Relaxed surfaces of Fe2GeO4 (Fd-3m)

Miller indices refer to the conventional cell with roughly a = 8.4 Å. A slab's termination, or an adsorbate's site, needn't be the most stable one. Unless it was free, the lattice is the bulk crystal's, which may come from another functional.

A (311) slab with CO added as an adsorbate (1 C, 24 Fe, 12 Ge and 49 O atoms), relaxed in r2SCAN+U with the first 27 atoms held:
86
Lattice="10.3116 0 0 -3.379 11.448 0 0 0 21.7668" pbc="T T F"
Fe 7.624 3.879 6.331
O 6.861 2.098 6.497
O 6.078 5.026 6.479
Ge 2.619 5.463 6.501
O 5.109 7.778 6.549
O 4.293 10.737 6.535
Ge 0.925 11.183 6.467
O 0.807 4.947 6.607
O -0.844 10.599 6.615
O 1.533 2.006 6.706
O -0.163 7.843 6.753
Fe 0.796 0.241 7.092
Fe 5.171 3.123 7.099
Fe 0.074 3.193 7.089
Fe -0.745 5.998 7.099
Fe 3.798 9.009 7.1
Fe -1.585 8.967 7.194
Ge 7.682 0.793 7.407
Ge 6.017 6.553 7.385
O 9.348 1.384 7.64
O 7.742 7.065 7.575
O 4.237 1.301 7.723
O 3.432 4.057 7.703
O 1.892 9.741 7.651
O 2.621 7.072 7.767
O 7.049 9.896 7.782
O 8.662 4.228 7.928
Fe 2.596 2.322 8.239
Fe 1.033 8.053 8.249
O 6.921 0.559 9.021
O 5.279 6.255 8.997
O -0.767 9.137 9.024
O 4.442 9.171 8.97
O 1.735 0.575 9.064
O 0.883 3.394 9.117
O 6.047 3.422 9.052
O 0.07 6.258 9.127
Ge 6.133 9.653 9.267
Ge 7.705 3.924 9.402
Fe -0.017 1.599 9.638
Fe 5.144 1.558 9.596
Fe 4.266 4.453 9.611
Fe 2.655 10.144 9.628
Fe -1.642 7.276 9.659
Fe 3.485 7.272 9.663
Ge -0.778 10.706 9.855
Ge 0.854 4.924 10.021
O 6.937 8.34 10.148
O 8.546 2.606 10.229
O 7.711 5.469 10.246
O 0.883 11.167 10.211
O 6.06 11.19 10.154
O 3.402 2.55 10.296
O 2.543 5.386 10.281
O 1.71 8.354 10.255
Fe 7.757 0.8 11.004
Fe 6.061 6.572 10.981
O -1.71 10.418 11.349
O 6.023 1.879 11.531
O -0.045 4.656 11.523
O 5.151 4.835 11.522
O 4.434 7.558 11.47
O -0.78 7.647 11.626
O 3.535 10.55 11.557
O 0.989 1.817 11.759
Ge 2.703 2.152 11.871
Ge 0.953 8.031 11.874
Fe 9.424 2.971 12.194
Fe -1.654 5.685 12.195
Fe 3.301 5.792 12.214
Fe 7.718 8.617 12.185
Fe 1.817 11.371 12.157
Fe 6.835 11.423 12.159
Ge 5.987 3.469 12.428
O 8.737 1.189 12.573
O 7.098 6.815 12.561
O 1.788 6.8 12.73
O 6.166 9.672 12.665
O 3.493 0.864 12.789
O 7.61 3.921 12.803
Ge 4.384 9.089 12.763
O 0.959 9.531 12.829
O 3.195 3.553 12.976
Fe -0.676 10.492 12.975
C 4.396 3.346 13.704
O 4.397 3.291 14.886

A (311) slab with CO added as an adsorbate (1 C, 24 Fe, 12 Ge and 49 O atoms), relaxed in r2SCAN+U with the first 27 atoms held:
86
Lattice="10.3116 0 0 -3.379 11.448 0 0 0 21.7668" pbc="T T F"
Fe 7.624 3.879 6.331
O 6.861 2.098 6.497
O 6.078 5.026 6.479
Ge 2.619 5.463 6.501
O 5.109 7.778 6.549
O 4.293 10.737 6.535
Ge 0.925 11.183 6.467
O 0.807 4.947 6.607
O -0.844 10.599 6.615
O 1.533 2.006 6.706
O -0.163 7.843 6.753
Fe 0.796 0.241 7.092
Fe 5.171 3.123 7.099
Fe 0.074 3.193 7.089
Fe -0.745 5.998 7.099
Fe 3.798 9.009 7.1
Fe -1.585 8.967 7.194
Ge 7.682 0.793 7.407
Ge 6.017 6.553 7.385
O 9.348 1.384 7.64
O 7.742 7.065 7.575
O 4.237 1.301 7.723
O 3.432 4.057 7.703
O 1.892 9.741 7.651
O 2.621 7.072 7.767
O 7.049 9.896 7.782
O 8.662 4.228 7.928
Fe 2.607 2.303 8.247
Fe 1.036 8.074 8.24
O 6.921 0.567 9.014
O 5.271 6.261 9.004
O -0.763 9.128 9.023
O 4.445 9.174 8.956
O 1.747 0.542 9.061
O 0.87 3.401 9.101
O 6.046 3.44 9.062
O 0.022 6.274 9.102
Ge 6.135 9.65 9.269
Ge 7.711 3.89 9.403
Fe -0.012 1.565 9.633
Fe 5.156 1.574 9.636
Fe 4.279 4.438 9.621
Fe -1.677 7.292 9.616
Fe 2.661 10.16 9.637
Fe 3.477 7.318 9.656
Ge -0.757 10.693 9.875
Ge 0.806 4.933 9.966
O 8.565 2.595 10.221
O 7.689 5.467 10.242
O 1.681 8.325 10.231
O 6.952 8.338 10.162
O 0.905 11.163 10.19
O 6.053 11.171 10.158
O 3.385 2.553 10.264
O 2.497 5.413 10.272
Fe 7.726 0.821 11.042
Fe 5.888 6.554 11.002
O 4.416 7.703 11.411
O -1.641 10.334 11.381
O 6.082 1.85 11.546
O -0.1 4.701 11.466
O 0.936 1.71 11.625
O 4.935 4.959 11.616
O 3.529 10.535 11.557
O -0.782 7.509 11.677
Ge 2.62 2.24 11.855
Ge 0.956 8.027 11.862
Fe 8.535 5.651 12.034
Fe 1.767 11.404 12.146
Fe 6.813 11.408 12.131
Fe -0.791 2.921 12.163
Fe 3.074 5.426 12.173
Fe 7.739 8.638 12.163
O 7.111 6.835 12.498
O 8.731 1.202 12.605
O 7.774 4.029 12.642
O 3.434 0.926 12.743
O 1.883 6.789 12.669
Ge 4.351 9.121 12.74
O 0.893 9.561 12.706
O 6.192 9.648 12.657
Ge 6.06 3.34 12.811
O 2.595 3.731 12.758
Fe -0.782 10.623 13.127
C -1.682 9.708 14.542
O -2.189 9.137 15.393

A (311) slab with CO added as an adsorbate (1 C, 24 Fe, 12 Ge and 49 O atoms), relaxed in r2SCAN+U with the first 27 atoms held:
86
Lattice="10.3116 0 0 -3.379 11.448 0 0 0 21.7668" pbc="T T F"
Fe 7.624 3.879 6.331
O 6.861 2.098 6.497
O 6.078 5.026 6.479
Ge 2.619 5.463 6.501
O 5.109 7.778 6.549
O 4.293 10.737 6.535
Ge 0.925 11.183 6.467
O 0.807 4.947 6.607
O -0.844 10.599 6.615
O 1.533 2.006 6.706
O -0.163 7.843 6.753
Fe 0.796 0.241 7.092
Fe 5.171 3.123 7.099
Fe 0.074 3.193 7.089
Fe -0.745 5.998 7.099
Fe 3.798 9.009 7.1
Fe -1.585 8.967 7.194
Ge 7.682 0.793 7.407
Ge 6.017 6.553 7.385
O 9.348 1.384 7.64
O 7.742 7.065 7.575
O 4.237 1.301 7.723
O 3.432 4.057 7.703
O 1.892 9.741 7.651
O 2.621 7.072 7.767
O 7.049 9.896 7.782
O 8.662 4.228 7.928
Fe 2.607 2.303 8.247
Fe 1.037 8.073 8.239
O 6.921 0.566 9.014
O 5.271 6.261 9.004
O -0.762 9.128 9.024
O 4.445 9.174 8.958
O 1.748 0.539 9.062
O 0.872 3.402 9.101
O 6.046 3.442 9.061
O 0.024 6.276 9.102
Ge 6.136 9.651 9.27
Ge 7.711 3.892 9.403
Fe -0.01 1.566 9.633
Fe 5.156 1.574 9.635
Fe 4.281 4.44 9.621
Fe -1.678 7.293 9.615
Fe 2.66 10.16 9.636
Fe 3.478 7.32 9.657
Ge -0.757 10.691 9.876
Ge 0.808 4.934 9.965
O 8.566 2.596 10.22
O 7.69 5.469 10.241
O 1.679 8.327 10.231
O 6.951 8.339 10.163
O 0.904 11.163 10.19
O 6.054 11.172 10.157
O 3.386 2.552 10.262
O 2.5 5.414 10.271
Fe 7.729 0.825 11.041
Fe 5.891 6.558 11.002
O 4.415 7.702 11.414
O -1.64 10.332 11.385
O 6.085 1.854 11.542
O -0.097 4.703 11.465
O 0.937 1.708 11.623
O 4.936 4.961 11.617
O 3.529 10.54 11.559
O -0.782 7.51 11.678
Ge 2.62 2.242 11.854
Ge 0.953 8.03 11.863
Fe 8.538 5.652 12.033
Fe 1.771 11.41 12.144
Fe 6.811 11.41 12.132
Fe -0.788 2.923 12.163
Fe 3.076 5.431 12.172
Fe 7.742 8.64 12.168
O 7.114 6.837 12.501
O 8.731 1.205 12.606
O 7.775 4.032 12.641
O 3.438 0.927 12.74
O 1.877 6.787 12.667
Ge 4.349 9.125 12.742
O 0.897 9.563 12.709
O 6.193 9.648 12.659
Ge 6.06 3.346 12.81
O 2.594 3.734 12.754
Fe -0.781 10.626 13.129
C -1.667 9.745 14.572
O -2.152 9.203 15.453

A (311) slab with H2O added as an adsorbate (24 Fe, 12 Ge, 2 H and 49 O atoms), relaxed in r2SCAN+U with the first 27 atoms held:
87
Lattice="10.3116 0 0 -3.379 11.448 0 0 0 21.7668" pbc="T T F"
Fe 7.624 3.879 6.331
O 6.861 2.098 6.497
O 6.078 5.026 6.479
Ge 2.619 5.463 6.501
O 5.109 7.778 6.549
O 4.293 10.737 6.535
Ge 0.925 11.183 6.467
O 0.807 4.947 6.607
O -0.844 10.599 6.615
O 1.533 2.006 6.706
O -0.163 7.843 6.753
Fe 0.796 0.241 7.092
Fe 5.171 3.123 7.099
Fe 0.074 3.193 7.089
Fe -0.745 5.998 7.099
Fe 3.798 9.009 7.1
Fe -1.585 8.967 7.194
Ge 7.682 0.793 7.407
Ge 6.017 6.553 7.385
O 9.348 1.384 7.64
O 7.742 7.065 7.575
O 4.237 1.301 7.723
O 3.432 4.057 7.703
O 1.892 9.741 7.651
O 2.621 7.072 7.767
O 7.049 9.896 7.782
O 8.662 4.228 7.928
Fe 2.608 2.301 8.247
Fe 1.037 8.072 8.237
O 6.92 0.565 9.016
O 5.261 6.264 9.003
O -0.759 9.135 9.035
O 4.431 9.179 8.951
O 1.75 0.538 9.071
O 0.88 3.402 9.092
O 6.048 3.439 9.062
O 0.035 6.279 9.09
Ge 6.124 9.64 9.254
Ge 7.713 3.892 9.402
Fe -0.008 1.566 9.617
Fe 5.159 1.574 9.635
Fe 4.285 4.447 9.616
Fe -1.668 7.301 9.638
Fe 2.66 10.17 9.641
Fe 3.491 7.333 9.67
Ge -0.765 10.692 9.91
Ge 0.813 4.935 9.955
O 6.931 8.314 10.115
O 8.574 2.595 10.216
O 7.696 5.466 10.238
O 0.901 11.164 10.219
O 6.045 11.155 10.153
O 3.397 2.558 10.265
O 2.5 5.423 10.275
O 1.705 8.341 10.251
Fe 5.891 6.586 11.011
Fe 7.748 0.838 11.052
O 4.459 7.79 11.417
O -1.642 10.35 11.422
O 6.1 1.879 11.548
O -0.08 4.691 11.458
O 0.947 1.723 11.608
O 4.925 4.991 11.613
O 3.52 10.568 11.592
O -0.709 7.438 11.651
Ge 2.634 2.234 11.855
Ge 0.989 7.992 11.871
Fe 8.551 5.658 12.02
Fe 5.17 0.008 12.149
Fe -2.534 8.617 12.056
Fe 6.835 11.447 12.072
Fe -0.774 2.929 12.16
Fe 3.083 5.399 12.175
O 7.122 6.828 12.49
O 8.738 1.218 12.619
O 7.796 4.034 12.652
O 1.942 6.791 12.699
O 3.448 0.934 12.758
Ge 6.089 3.352 12.818
O 2.601 3.714 12.775
Ge 4.348 9.155 12.777
O 0.901 9.51 12.776
O 6.198 9.732 12.814
Fe -0.646 10.567 13.212
H 7.095 9.915 13.932
O -2.269 10.1 14.397
H -2.323 10.034 15.353

A (311) slab with H2O added as an adsorbate (24 Fe, 12 Ge, 2 H and 49 O atoms), relaxed in r2SCAN+U with the first 27 atoms held:
87
Lattice="10.3116 0 0 -3.379 11.448 0 0 0 21.7668" pbc="T T F"
Fe 7.624 3.879 6.331
O 6.861 2.098 6.497
O 6.078 5.026 6.479
Ge 2.619 5.463 6.501
O 5.109 7.778 6.549
O 4.293 10.737 6.535
Ge 0.925 11.183 6.467
O 0.807 4.947 6.607
O -0.844 10.599 6.615
O 1.533 2.006 6.706
O -0.163 7.843 6.753
Fe 0.796 0.241 7.092
Fe 5.171 3.123 7.099
Fe 0.074 3.193 7.089
Fe -0.745 5.998 7.099
Fe 3.798 9.009 7.1
Fe -1.585 8.967 7.194
Ge 7.682 0.793 7.407
Ge 6.017 6.553 7.385
O 9.348 1.384 7.64
O 7.742 7.065 7.575
O 4.237 1.301 7.723
O 3.432 4.057 7.703
O 1.892 9.741 7.651
O 2.621 7.072 7.767
O 7.049 9.896 7.782
O 8.662 4.228 7.928
Fe 2.601 2.323 8.24
Fe 1.039 8.064 8.245
O 1.743 0.559 9.042
O 6.923 0.571 9.018
O 6.071 3.427 9.047
O 5.277 6.247 9.006
O -0.762 9.134 9.019
O 4.429 9.166 8.971
O 0.876 3.396 9.086
O 0.036 6.286 9.098
Ge 6.127 9.638 9.266
Ge 7.726 3.893 9.408
Fe -0.012 1.563 9.606
Fe 5.138 1.583 9.626
Fe -1.68 7.306 9.612
Fe 2.639 10.15 9.642
Fe 4.285 4.436 9.66
Fe 3.466 7.279 9.681
Ge -0.779 10.704 9.85
Ge 0.86 4.943 9.948
O 6.929 8.322 10.148
O 6.039 11.174 10.148
O 2.536 5.423 10.235
O 7.712 5.472 10.231
O 0.883 11.162 10.2
O 3.366 2.56 10.27
O 8.599 2.618 10.275
O 1.673 8.342 10.261
Fe 7.695 0.81 10.986
Fe 5.911 6.488 11.012
O -1.733 10.381 11.325
O -0.095 4.678 11.415
O 6.081 1.859 11.505
O 4.412 7.604 11.466
O 0.868 1.777 11.617
O 5.153 4.765 11.588
O 3.506 10.541 11.566
O -0.808 7.545 11.659
Ge 2.588 2.28 11.855
Ge 0.933 8.03 11.885
Fe 8.588 5.697 12
Fe 5.157 0.016 12.135
Fe 6.791 11.391 12.134
Fe 7.651 8.604 12.17
Fe -0.826 2.928 12.254
Fe 3.111 5.547 12.278
O 7.111 6.75 12.531
O 8.728 1.224 12.567
O 7.92 4.009 12.644
O 3.405 0.961 12.733
Ge 6.029 3.429 12.75
O 6.135 9.665 12.695
O 2.567 3.705 12.839
O 1.778 6.834 12.766
Ge 4.322 9.08 12.755
O 0.885 9.559 12.79
Fe -0.698 10.604 12.926
H 1.272 3.58 13.576
O 0.325 3.323 13.923
H 0.041 3.977 14.568

A (311) slab with H2O added as an adsorbate (24 Fe, 12 Ge, 2 H and 49 O atoms), relaxed in r2SCAN+U with the first 27 atoms held:
87
Lattice="10.3116 0 0 -3.379 11.448 0 0 0 21.7668" pbc="T T F"
Fe 7.624 3.879 6.331
O 6.861 2.098 6.497
O 6.078 5.026 6.479
Ge 2.619 5.463 6.501
O 5.109 7.778 6.549
O 4.293 10.737 6.535
Ge 0.925 11.183 6.467
O 0.807 4.947 6.607
O -0.844 10.599 6.615
O 1.533 2.006 6.706
O -0.163 7.843 6.753
Fe 0.796 0.241 7.092
Fe 5.171 3.123 7.099
Fe 0.074 3.193 7.089
Fe -0.745 5.998 7.099
Fe 3.798 9.009 7.1
Fe -1.585 8.967 7.194
Ge 7.682 0.793 7.407
Ge 6.017 6.553 7.385
O 9.348 1.384 7.64
O 7.742 7.065 7.575
O 4.237 1.301 7.723
O 3.432 4.057 7.703
O 1.892 9.741 7.651
O 2.621 7.072 7.767
O 7.049 9.896 7.782
O 8.662 4.228 7.928
Fe 2.606 2.324 8.241
Fe 1.035 8.058 8.233
O 6.874 0.524 8.981
O 5.255 6.239 8.988
O -0.751 9.145 9.027
O 4.465 9.159 8.966
O 1.734 0.561 9.068
O 0.885 3.425 9.106
O 6.087 3.432 9.066
O 0.061 6.302 9.1
Ge 6.151 9.652 9.271
Ge 7.744 3.901 9.422
Fe -0.014 1.576 9.612
Fe -1.674 7.303 9.64
Fe 3.52 7.295 9.646
Fe 2.661 10.156 9.62
Fe 5.152 1.592 9.652
Fe 4.324 4.43 9.657
Ge -0.768 10.708 9.868
Ge 0.835 4.958 9.977
O 1.727 8.356 10.247
O 6.974 8.369 10.165
O 6.05 11.169 10.183
O 3.362 2.575 10.282
O 8.622 2.62 10.25
O 2.528 5.438 10.306
O 7.782 5.462 10.252
O 0.879 11.174 10.252
Fe 7.69 0.846 10.939
Fe 6.006 6.522 10.999
O -1.696 10.378 11.375
O -0.045 4.744 11.49
O 4.341 7.669 11.5
O 6.011 1.861 11.586
O 3.502 10.442 11.636
O 0.888 1.761 11.672
O 4.958 4.839 11.706
O -0.743 7.545 11.658
Ge 2.593 2.293 11.881
Ge 0.979 8.012 11.862
Fe 5.179 0.04 12.149
Fe 8.552 5.643 12.087
Fe 6.88 11.433 12.088
Fe -0.818 2.987 12.161
Fe 3.133 5.458 12.197
Fe 7.694 8.586 12.193
Ge 4.434 9.146 12.459
O 7.776 3.987 12.64
O 1.93 6.842 12.74
O 7.204 6.788 12.655
O 6.109 9.692 12.694
O 3.388 0.984 12.792
O 8.767 1.18 12.81
Ge 5.964 3.427 12.817
O 2.552 3.78 12.779
O 0.96 9.519 12.811
Fe -0.61 10.59 12.944
H 8.354 1.023 13.663
H 2.997 8.359 14.001
O 3.796 8.904 14.071

A (311) slab (24 Fe, 12 Ge and 48 O atoms), relaxed in r2SCAN+U with the first 27 atoms held:
84
Lattice="10.3116 0 0 -3.379 11.448 0 0 0 21.7668" pbc="T T F"
Fe 7.624 3.879 6.331
O 6.861 2.098 6.497
O 6.078 5.026 6.479
Ge 2.619 5.463 6.501
O 5.109 7.778 6.549
O 4.293 10.737 6.535
Ge 0.925 11.183 6.467
O 0.807 4.947 6.607
O -0.844 10.599 6.615
O 1.533 2.006 6.706
O -0.163 7.843 6.753
Fe 0.796 0.241 7.092
Fe 5.171 3.123 7.099
Fe 0.074 3.193 7.089
Fe -0.745 5.998 7.099
Fe 3.798 9.009 7.1
Fe -1.585 8.967 7.194
Ge 7.682 0.793 7.407
Ge 6.017 6.553 7.385
O 9.348 1.384 7.64
O 7.742 7.065 7.575
O 4.237 1.301 7.723
O 3.432 4.057 7.703
O 1.892 9.741 7.651
O 2.621 7.072 7.767
O 7.049 9.896 7.782
O 8.662 4.228 7.928
Fe 2.606 2.308 8.244
Fe 1.036 8.069 8.238
O 1.747 0.552 9.044
O 6.921 0.556 9.016
O 5.268 6.258 9.001
O -0.757 9.128 9.02
O 4.443 9.175 8.958
O 0.876 3.403 9.101
O 6.052 3.434 9.057
O 0.03 6.283 9.103
Ge 6.136 9.646 9.271
Ge 7.714 3.89 9.403
Fe -0.006 1.564 9.638
Fe 5.157 1.573 9.632
Fe 4.286 4.44 9.617
Fe -1.679 7.298 9.627
Fe 2.658 10.156 9.639
Fe 3.484 7.323 9.662
Ge -0.767 10.699 9.853
Ge 0.812 4.936 9.964
O 6.938 8.322 10.148
O 8.571 2.591 10.216
O 7.697 5.465 10.24
O 0.89 11.162 10.211
O 6.06 11.166 10.166
O 3.391 2.554 10.262
O 2.503 5.421 10.269
O 1.68 8.34 10.256
Fe 7.743 0.826 11.034
Fe 5.904 6.56 11.011
O -1.684 10.356 11.344
O 4.411 7.692 11.429
O 6.1 1.861 11.533
O -0.091 4.699 11.462
O 0.952 1.706 11.628
O 4.947 4.947 11.603
O 3.514 10.553 11.571
O -0.78 7.503 11.685
Ge 2.628 2.258 11.858
Ge 0.954 7.996 11.877
Fe 8.539 5.642 12.039
Fe 5.18 0.006 12.139
Fe -0.772 2.918 12.158
Fe 3.097 5.435 12.166
Fe 7.678 8.609 12.182
Fe 6.827 11.395 12.165
O 7.099 6.768 12.527
O 8.751 1.194 12.601
O 7.791 4.007 12.637
O 1.883 6.768 12.683
O 6.16 9.665 12.702
O 3.463 0.968 12.768
Ge 6.069 3.357 12.807
O 2.597 3.747 12.756
Ge 4.337 9.123 12.759
O 0.917 9.5 12.811
Fe -0.646 10.595 12.937
